Relaxed point defects in Mg2GeO4 (Pnma)

Each is one defect in a periodic cell, named by the atoms that it adds and removes. Nearby atoms may have rearranged, and its site needn't be the most stable one. Unless it was free, the lattice is the bulk crystal's, which may come from another functional.

Li in place of one Mg atom (Ge16LiMg31O64, atomic moments summing to 0.9 μB), loosely relaxed in r2SCAN:
112
Lattice="0 -6.0233 -9.8262 0 6.0233 -9.8262 10.2929 -6.0233 0" pbc="T T T"
Ge 0.996 -1.51 -17.503
Mg 5.148 -3.016 -17.201
Ge 9.338 -4.52 -16.892
O 6.091 -1.509 -16.187
O 8.593 -5.909 -16.043
O 8.594 -3.131 -16.043
O 0.624 1.503 -16.049
O 5.777 -4.521 -15.875
O 3.451 -3.131 -15.898
O 0.95 -1.516 -15.752
O 3.52 0.037 -15.841
Ge 4.175 -4.52 -15.049
Mg 2.825 -1.542 -14.752
Mg 7.467 -4.52 -14.717
Mg 0.014 0.004 -14.747
Ge 6.121 -1.511 -14.438
O 9.345 -4.521 -13.722
O 6.845 -6.139 -13.587
O 6.844 -2.902 -13.587
O 4.522 -1.521 -13.602
O 9.66 -7.53 -13.42
O 1.692 -2.901 -13.438
O 1.7 -0.12 -13.44
O 4.203 -4.52 -13.301
Ge 0.968 -1.507 -12.592
Mg 7.98 -7.532 -12.251
Mg 5.149 -6.019 -12.275
Mg 2.316 -4.52 -12.312
Mg 5.149 -3.021 -12.274
Mg 7.98 -1.508 -12.251
Mg 5.138 -0.002 -12.285
Mg 2.305 1.503 -12.317
Ge 9.311 -4.52 -11.974
O 6.094 -7.533 -11.272
O 6.094 -1.506 -11.272
O 0.629 -4.52 -11.158
O 0.622 1.503 -11.152
O 8.593 -9.152 -11.128
O 8.588 -5.911 -11.125
O 8.59 -3.128 -11.125
O 8.591 0.112 -11.128
O 3.449 -5.909 -10.991
O 5.772 -4.521 -10.961
O 3.451 -3.131 -10.99
O 3.442 0.114 -10.985
O 5.769 1.503 -10.959
O 3.444 2.893 -10.985
O 0.936 -1.5 -10.847
O 0.936 4.507 -10.847
Ge 4.163 -4.521 -10.122
Ge 4.164 1.503 -10.133
Mg 2.83 -7.525 -9.864
Mg 2.83 -1.515 -9.864
Mg 0.012 -6.024 -9.827
Mg 7.449 -4.52 -9.79
Mg 0.012 -3.016 -9.827
Mg 0 0 -9.82
Mg 7.46 1.503 -9.792
Mg 0 3.007 -9.82
Ge 6.13 -7.535 -9.523
Ge 6.13 -1.504 -9.523
O 9.353 -10.544 -8.817
O 9.337 -4.52 -8.811
O 6.848 -8.926 -8.671
O 4.523 -7.541 -8.704
O 6.858 -6.151 -8.671
O 6.856 -2.89 -8.671
O 4.523 -1.498 -8.704
O 6.849 -0.114 -8.67
O 1.713 -6.184 -8.571
O 1.713 -2.856 -8.569
O 9.673 -7.532 -8.493
O 9.672 -1.507 -8.493
O 1.692 -0.095 -8.524
O 1.69 3.102 -8.524
O 4.25 -4.52 -8.389
O 4.203 1.503 -8.385
Ge 0.997 -1.505 -7.676
Li 2.225 -4.518 -7.536
Mg 5.125 -6.026 -7.389
Mg 5.125 -3.015 -7.389
Mg 5.148 -0.001 -7.374
Mg 2.307 1.503 -7.4
Mg 7.986 -7.535 -7.335
Mg 7.985 -1.505 -7.335
Ge 9.312 -4.52 -7.062
O 6.09 -1.508 -6.36
O 8.585 -5.909 -6.211
O 8.586 -3.131 -6.211
O 0.619 1.503 -6.233
O 3.45 0.115 -6.071
O 5.756 -4.52 -6.034
O 3.519 -3.055 -6.016
O 0.95 -1.5 -5.926
Ge 4.137 -4.52 -5.226
Mg 10.285 -6.027 -4.915
Mg 7.449 -4.52 -4.877
Mg 0.014 -3.02 -4.92
Mg 10.285 -3.013 -4.915
Mg 2.825 -1.474 -4.926
Ge 6.121 -1.506 -4.611
O 9.339 -4.52 -3.898
O 6.836 -6.141 -3.76
O 6.835 -2.9 -3.76
O 4.521 -1.495 -3.776
O 9.659 -7.533 -3.594
O 1.699 -2.897 -3.614
O 1.693 -0.116 -3.612
O 4.188 -4.52 -3.474
Ge 0.967 -1.51 -2.767
Mg 5.138 -3.014 -2.459
Ge 9.316 -4.521 -2.148

Li in place of one Mg atom (Ge40LiMg79O160, charge -1), relaxed in r2SCAN:
280
Lattice="-10.2929 -6.0233 9.8262 10.2929 -6.0233 9.8262 0 6.0233 14.7394" pbc="T T T"
Mg -2.3 -1.498 2.498
O 0.946 -1.508 3.894
Mg 0.002 -3.002 4.904
Mg 2.826 -1.504 4.863
Mg 0.002 -0.002 4.899
O -0.94 1.504 5.937
O -3.447 -2.898 6.076
O 1.699 -2.899 6.215
O -0.63 -1.504 6.244
O 1.701 -0.112 6.215
Ge 0.978 -1.505 7.058
Mg -5.148 -3.012 7.371
Mg 5.148 -3.013 7.372
Mg -2.311 -1.503 7.406
Ge -0.974 -4.515 7.683
Ge -0.974 1.508 7.684
O -4.198 -1.503 8.388
O 0.631 -4.517 8.505
O -1.696 -3.124 8.532
O -1.697 0.115 8.531
O 0.631 1.508 8.505
O -4.512 -4.514 8.695
O 5.769 -4.514 8.699
O 3.444 -3.123 8.67
O 3.445 0.117 8.669
O 0.945 -1.504 8.81
Ge -6.125 -4.519 9.513
Ge 4.17 -4.516 9.517
Mg 0 -6.023 9.826
Li 10.284 -6.024 9.835
Mg 7.5 -4.543 9.845
Mg 0.002 -3.009 9.829
Mg 2.835 -1.504 9.792
Mg 0.002 0.005 9.83
Mg 0.002 3.018 9.838
Mg -2.837 -4.518 9.862
Ge -4.167 -1.504 10.138
O -0.944 -4.517 10.847
O -0.948 1.504 10.847
O -3.445 -6.139 10.984
O 6.825 -6.134 10.994
O -3.442 -2.894 10.987
O 6.836 -2.907 10.984
O -5.772 -1.501 10.958
O 4.515 -1.505 10.958
O -3.447 -0.111 10.986
O 1.695 -6.138 11.124
O 1.697 -2.896 11.128
O 1.7 -0.11 11.127
O -8.502 -6.158 11.167
O -0.628 -1.505 11.153
O -6.078 -4.511 11.263
O 4.191 -4.518 11.268
Ge 0.978 -1.5 11.974
Mg -7.987 -4.537 12.24
Mg 2.311 -4.518 12.248
Mg -2.316 -7.531 12.316
Mg -5.155 -6.025 12.28
Mg 5.146 -6.025 12.281
Mg -5.147 -3.012 12.282
Mg 5.148 -3.016 12.28
Mg -2.31 -1.5 12.319
Mg -5.147 0 12.283
Mg 5.146 0 12.283
Mg 2.304 1.527 12.252
Ge -0.977 -4.518 12.597
Ge 9.314 -4.525 12.574
Ge -0.98 1.512 12.599
O -4.202 -7.527 13.301
O 6.088 -7.53 13.304
O -4.2 -1.505 13.301
O 6.091 -1.508 13.3
O -1.697 -5.911 13.442
O -9.667 -4.516 13.414
O 0.63 -4.518 13.417
O -1.697 -3.123 13.442
O 8.596 -3.131 13.449
O -1.698 0.112 13.443
O 0.623 1.512 13.416
O -1.722 2.893 13.44
O 8.587 -5.901 13.457
O -6.83 -5.907 13.594
O 3.443 -5.91 13.582
O -4.511 -4.514 13.609
O 5.772 -4.518 13.611
O -6.838 -3.122 13.584
O 3.445 -3.125 13.583
O 3.445 0.119 13.58
O 0.942 -7.532 13.718
O 0.945 -1.503 13.724
O 0.961 4.503 13.722
Ge -6.116 -4.513 14.432
Ge 4.167 -4.518 14.428
Ge 4.167 1.514 14.427
Mg 2.831 -7.531 14.708
Mg 0.003 -6.028 14.747
Mg 0 -3.009 14.741
Mg -7.462 -1.509 14.702
Mg 2.835 -1.5 14.705
Mg 0.004 0.017 14.742
Mg -0.021 3.069 14.746
Mg -2.834 -4.52 14.776
Mg 7.47 -4.52 14.764
Mg -2.834 1.513 14.774
Ge 6.125 -1.509 15.049
Ge -4.174 -7.527 15.052
Ge 6.126 -7.528 15.053
Ge -4.17 -1.505 15.051
O -0.945 -4.515 15.757
O -0.953 1.506 15.755
O -3.456 -8.921 15.896
O -5.781 -7.527 15.871
O 4.518 -7.527 15.87
O -3.449 -6.136 15.899
O 6.846 -6.136 15.901
O -3.447 -2.897 15.898
O 6.844 -2.902 15.897
O -5.776 -1.505 15.871
O 4.518 -1.509 15.868
O -3.451 -0.113 15.898
O -3.458 3.122 15.901
O 1.714 -8.913 16.017
O 1.699 -6.14 16.042
O -8.594 -2.899 16.035
O 1.698 -2.899 16.039
O 1.704 -0.114 16.04
O 1.691 3.123 16.04
O -0.624 -7.529 16.065
O -0.628 -1.503 16.063
O -0.649 4.476 16.116
O -6.088 -4.513 16.183
O 4.197 -4.519 16.179
O 4.205 1.503 16.177
Ge 0.981 -7.543 16.888
Ge 0.977 -1.503 16.885
Ge 0.966 4.544 16.865
Mg -2.305 -7.553 17.237
Mg -5.147 -6.024 17.199
Mg 5.147 -6.025 17.194
Mg -7.981 -4.516 17.161
Mg 2.309 -4.524 17.163
Mg -5.146 -3.01 17.199
Mg 5.146 -3.014 17.193
Mg -2.309 -1.5 17.229
Mg 7.981 -1.508 17.231
Mg -5.148 0.001 17.198
Mg 5.147 0 17.193
Mg 2.304 1.528 17.155
Ge -0.966 -10.568 17.527
Ge -0.978 -4.521 17.508
Ge -0.981 1.518 17.504
O -4.205 -7.527 18.214
O -4.198 -1.505 18.213
O 6.087 -1.511 18.208
O 0.649 -10.496 18.274
O 0.627 -4.521 18.329
O 0.624 1.504 18.328
O -1.693 -9.148 18.353
O -1.704 -5.91 18.352
O -1.698 -3.125 18.353
O 8.594 -3.125 18.357
O -1.699 0.116 18.35
O -1.714 2.889 18.375
O 3.459 -9.144 18.492
O 3.451 -5.911 18.494
O -4.519 -4.515 18.524
O 5.776 -4.519 18.521
O -6.845 -3.122 18.494
O 3.447 -3.127 18.494
O -6.846 0.112 18.491
O 3.449 0.113 18.493
O -4.519 1.504 18.522
O 5.78 1.503 18.521
O 3.455 2.897 18.496
O 0.953 -7.53 18.637
O 0.945 -1.509 18.635
Ge -6.126 -4.515 19.343
Ge 4.17 -4.519 19.341
Ge -6.127 1.505 19.339
Ge 4.174 1.503 19.34
Mg 0.022 -9.094 19.645
Mg 2.833 -7.536 19.618
Mg -7.471 -1.504 19.628
Mg 2.833 -1.504 19.616
Mg -0.003 0.004 19.646
Mg -0.005 -6.041 19.65
Mg -2.836 -4.524 19.687
Mg 7.462 -4.515 19.69
Mg 0 -3.016 19.651
Mg -2.831 1.508 19.684
Ge -4.167 -7.537 19.965
Ge -4.167 -1.505 19.964
Ge 6.116 -1.511 19.96
O -0.959 -10.53 20.67
O -0.946 -4.521 20.668
O -0.942 1.508 20.674
O -3.445 -6.142 20.811
O -3.445 -2.899 20.809
O 6.837 -2.902 20.808
O -5.772 -1.506 20.781
O 4.51 -1.51 20.783
O -3.443 -0.114 20.81
O 6.829 -0.117 20.798
O 1.698 -6.136 20.95
O -8.596 -2.894 20.942
O -8.588 -0.123 20.935
O 1.722 -8.917 20.952
O -0.623 -7.536 20.976
O 1.697 -2.901 20.95
O -0.63 -1.506 20.976
O 9.667 -1.509 20.978
O 1.696 -0.113 20.95
O -6.091 -4.516 21.092
O 4.2 -4.518 21.091
O -6.088 1.506 21.087
O 4.201 1.503 21.091
Ge 0.979 -7.536 21.793
Ge -9.314 -1.5 21.818
Ge 0.976 -1.507 21.795
Mg -2.305 -7.551 22.14
Mg 2.31 -4.524 22.073
Mg -5.149 -3.008 22.112
Mg 5.147 -3.012 22.11
Mg -2.312 -1.506 22.144
Mg -5.146 0.001 22.111
Mg 5.155 0.001 22.112
Mg 2.316 1.507 22.076
Mg 7.987 -1.486 22.152
Ge -0.978 -4.523 22.418
O -4.192 -1.506 23.124
O 6.077 -1.513 23.129
O 0.627 -4.518 23.239
O 8.501 0.134 23.226
O -1.701 -5.914 23.265
O -1.697 -3.128 23.264
O -1.696 0.115 23.268
O 3.447 -5.912 23.406
O -4.516 -4.519 23.434
O 5.772 -4.522 23.434
O -6.837 -3.117 23.408
O 3.442 -3.13 23.405
O -6.826 0.113 23.397
O 3.444 0.115 23.408
O 0.947 -7.528 23.545
O 0.944 -1.507 23.546
Ge 4.166 -4.519 24.254
Mg -7.501 -1.479 24.545
Mg 2.836 -1.506 24.53
Mg -0.002 -9.042 24.554
Mg -0.002 -6.029 24.562
Mg -2.836 -4.519 24.6
Mg -0.002 -3.015 24.563
Ge -4.17 -1.507 24.875
Ge 6.124 -1.504 24.879
O -0.946 -4.52 25.582
O -3.446 -6.14 25.723
O -3.445 -2.9 25.722
O -5.77 -1.509 25.692
O 4.511 -1.51 25.697
O -0.632 -7.532 25.887
O 1.696 -6.139 25.86
O 1.695 -2.9 25.86
O -0.632 -1.507 25.888
O 4.198 -4.52 26.004
Ge 0.974 -7.532 26.708
Ge 0.974 -1.509 26.709
Mg 2.31 -4.521 26.986
Mg -5.148 -3.01 27.02
Mg 5.148 -3.011 27.021
Ge -0.979 -4.519 27.334
O 0.629 -4.52 28.148
O -1.701 -5.912 28.177
O -1.7 -3.125 28.177
O 3.446 -3.126 28.315
O 0.94 -7.528 28.455
Mg -0.002 -6.022 29.493
Mg -2.826 -4.52 29.529
Mg -0.002 -3.022 29.488
O -0.947 -4.517 30.498
Mg 2.3 -4.527 31.894

Al in place of one Ge atom (AlGe15Mg32O64, charge +1), loosely relaxed in r2SCAN:
112
Lattice="0 -6.0233 -9.8262 0 6.0233 -9.8262 10.2929 -6.0233 0" pbc="T T T"
Ge 0.962 -1.544 -17.514
Mg 5.153 -3.009 -17.206
Ge 9.338 -4.499 -16.886
O 6.05 -1.433 -16.197
O 0.668 1.515 -16.069
O 8.616 -5.89 -16.041
O 8.623 -3.106 -16.034
O 3.337 -0.018 -15.962
O 5.803 -4.498 -15.879
O 3.443 -3.172 -15.918
O 0.901 -1.536 -15.766
Ge 4.204 -4.53 -15.057
Mg 2.788 -1.628 -14.82
Mg 10.287 -9.036 -14.723
Mg 7.473 -4.509 -14.706
Mg 0 -0.003 -14.746
Ge 6.104 -1.47 -14.447
O 9.355 -4.514 -13.727
O 6.849 -6.141 -13.604
O 6.838 -2.853 -13.603
O 4.489 -1.456 -13.646
O 1.724 -0.088 -13.464
O 9.683 -7.513 -13.401
O 1.706 -2.884 -13.447
O 4.209 -4.509 -13.308
O 4.142 1.474 -13.183
Ge 1.002 -1.481 -12.593
Mg 5.173 -6.02 -12.291
Mg 2.313 -4.503 -12.315
Mg 5.14 -2.991 -12.299
Mg 7.993 -1.52 -12.259
Mg 7.982 -7.532 -12.244
Mg 5.136 0.029 -12.248
Mg 2.32 1.525 -12.236
Ge 9.311 -4.534 -11.977
O 6.093 -7.531 -11.269
O 6.11 -1.484 -11.305
O 8.608 -9.148 -11.111
O 8.587 -5.916 -11.117
O 0.647 -4.522 -11.131
O 8.592 -3.136 -11.138
O 8.602 0.105 -11.134
O 0.617 1.493 -11.146
O 3.448 -5.911 -11.003
O 5.778 -4.503 -10.98
O 3.45 -3.114 -11.002
O 3.433 2.899 -10.957
O 3.444 0.113 -10.934
O 5.784 1.518 -10.922
O 0.963 -1.504 -10.842
O 0.928 4.498 -10.846
Ge 4.17 -4.515 -10.173
Ge 4.174 1.515 -10.114
Mg 2.819 -7.539 -9.881
Mg 2.85 -1.496 -9.858
Mg 7.455 -4.52 -9.81
Mg 0.026 -3.011 -9.819
Mg 10.276 -3.029 -9.827
Mg 0.008 -0.007 -9.816
Mg 10.273 -0.023 -9.824
Mg 7.467 1.552 -9.781
Ge 6.169 -1.456 -9.559
Ge 6.114 -7.507 -9.521
O 9.371 -10.535 -8.808
O 9.331 -4.533 -8.806
O 6.861 -8.876 -8.651
O 4.495 -7.558 -8.721
O 6.781 -6.094 -8.657
O 6.865 -2.873 -8.715
O 4.556 -1.475 -8.735
O 6.883 -0.091 -8.672
O 1.681 -6.191 -8.57
O 9.689 -7.535 -8.474
O 1.756 -2.904 -8.479
O 9.648 -1.53 -8.502
O 1.714 -0.118 -8.518
O 1.681 3.092 -8.531
O 4.18 -4.509 -8.418
O 4.215 1.505 -8.366
Ge 1.005 -1.506 -7.664
Mg 2.293 -4.644 -7.484
Mg 5.197 -2.966 -7.545
Mg 4.954 -6.078 -7.411
Mg 5.184 0.014 -7.383
Mg 2.318 1.498 -7.406
Mg 7.968 -7.517 -7.338
Mg 7.993 -1.487 -7.329
Ge 9.299 -4.524 -7.059
O 6.105 -1.511 -6.377
O 8.553 -5.895 -6.189
O 8.542 -3.153 -6.194
O 0.61 1.492 -6.236
O 3.489 0.085 -6.06
O 5.279 -4.225 -5.96
O 3.932 -3.395 -5.987
O 1.032 -1.523 -5.909
Al 3.868 -4.905 -4.971
Mg 0.016 -3.013 -4.91
Mg 0.002 -0.004 -4.912
Mg 7.551 -4.466 -4.774
Mg 2.836 -1.358 -4.811
Ge 6.122 -1.514 -4.622
O 9.381 -4.515 -3.872
O 6.789 -6.061 -3.814
O 6.851 -2.889 -3.752
O 4.529 -1.491 -3.776
O 9.666 -7.532 -3.605
O 1.732 -2.88 -3.626
O 1.688 -0.102 -3.594
Ge 0.965 -1.512 -2.762
Mg 5.118 -3.028 -2.47
Ge 9.338 -4.516 -2.12

Al in place of one Ge atom (AlGe15Mg32O64, atomic moments summing to 0.9 μB), relaxed in r2SCAN:
112
Lattice="0 -6.0233 -9.8262 0 6.0233 -9.8262 10.2929 -6.0233 0" pbc="T T T"
Ge 0.976 -1.51 -17.506
Mg 5.146 -3.011 -17.197
Ge 9.327 -4.519 -16.888
O 6.088 -1.493 -16.183
O 0.644 1.503 -16.065
O 8.601 -5.91 -16.041
O 8.603 -3.128 -16.041
O 5.776 -4.52 -15.87
O 3.449 -3.128 -15.899
O 3.483 0.124 -15.877
O 0.948 -1.505 -15.756
Ge 4.169 -4.52 -15.049
Mg 2.842 -1.5 -14.78
Mg 10.291 -6.028 -14.735
Mg 7.46 -4.519 -14.706
Mg 10.292 -3.012 -14.735
Ge 6.123 -1.51 -14.431
O 9.347 -4.52 -13.728
O 6.849 -6.139 -13.583
O 6.847 -2.9 -13.584
O 4.519 -1.515 -13.614
O 9.664 -7.533 -13.413
O 1.693 -2.905 -13.442
O 1.696 -0.122 -13.449
O 4.202 -4.52 -13.299
Ge 0.978 -1.511 -12.593
Mg 5.146 -6.028 -12.284
Mg 2.31 -4.52 -12.32
Mg 5.146 -3.011 -12.285
Mg 5.125 0.021 -12.296
Mg 2.344 1.504 -12.339
Mg 7.98 -7.532 -12.247
Mg 7.98 -1.507 -12.247
Ge 9.324 -4.52 -11.977
O 6.088 -7.536 -11.271
O 6.088 -1.502 -11.272
O 0.627 -4.52 -11.152
O 0.637 1.504 -11.162
O 8.594 -9.151 -11.125
O 8.598 -5.91 -11.127
O 8.6 -3.129 -11.128
O 8.593 0.113 -11.124
O 3.445 -5.911 -10.988
O 5.775 -4.52 -10.962
O 3.447 -3.126 -10.988
O 3.443 0.109 -10.969
O 3.445 2.9 -10.969
O 5.777 1.504 -10.941
O 0.947 -1.511 -10.843
O 0.947 4.519 -10.843
Ge 4.169 -4.519 -10.145
Ge 4.168 1.504 -10.132
Mg 2.837 -7.534 -9.863
Mg 2.837 -1.504 -9.864
Mg 7.459 -4.519 -9.798
Mg 0 -3.014 -9.829
Mg 0.007 -0.001 -9.831
Mg 7.454 1.504 -9.788
Mg 0.007 3.009 -9.831
Ge 6.12 -7.531 -9.522
Ge 6.12 -1.506 -9.522
O 9.35 -10.543 -8.811
O 9.35 -4.519 -8.815
O 6.846 -8.917 -8.665
O 4.516 -7.53 -8.697
O 6.844 -6.137 -8.673
O 6.841 -2.901 -8.673
O 4.516 -1.506 -8.697
O 6.847 -0.121 -8.665
O 9.665 -7.531 -8.503
O 1.704 -6.141 -8.522
O 1.702 -2.897 -8.523
O 9.665 -1.506 -8.503
O 1.699 -0.115 -8.528
O 1.697 3.123 -8.527
O 4.199 -4.519 -8.394
O 4.201 1.505 -8.38
Ge 0.976 -1.504 -7.68
Mg 5.126 -6.02 -7.381
Mg 2.333 -4.518 -7.407
Mg 5.124 -3.018 -7.38
Mg 5.146 -0.002 -7.372
Mg 2.314 1.504 -7.405
Mg 7.979 -7.531 -7.343
Mg 7.978 -1.507 -7.343
Ge 9.317 -4.519 -7.066
O 6.087 -1.521 -6.357
O 8.588 -5.908 -6.217
O 8.589 -3.13 -6.217
O 0.626 1.504 -6.241
O 3.482 -3.14 -6.052
O 3.448 0.112 -6.074
O 5.727 -4.52 -6.002
O 0.947 -1.51 -5.93
Al 4.145 -4.518 -5.165
Mg 2.842 -1.516 -4.955
Mg 7.451 -4.52 -4.875
Mg 0 -0.001 -4.913
Mg 0.001 3.008 -4.913
Ge 6.123 -1.504 -4.605
O 9.345 -4.52 -3.898
O 6.85 -6.142 -3.762
O 6.849 -2.896 -3.763
O 4.519 -1.498 -3.788
O 9.664 -7.528 -3.587
O 1.694 -2.894 -3.622
O 1.695 -0.111 -3.616
O 4.196 -4.519 -3.454
Ge 0.979 -1.504 -2.767
Mg 5.126 -3.035 -2.47
Ge 9.314 -4.52 -2.148
Mg 0 -0.001 -0.002
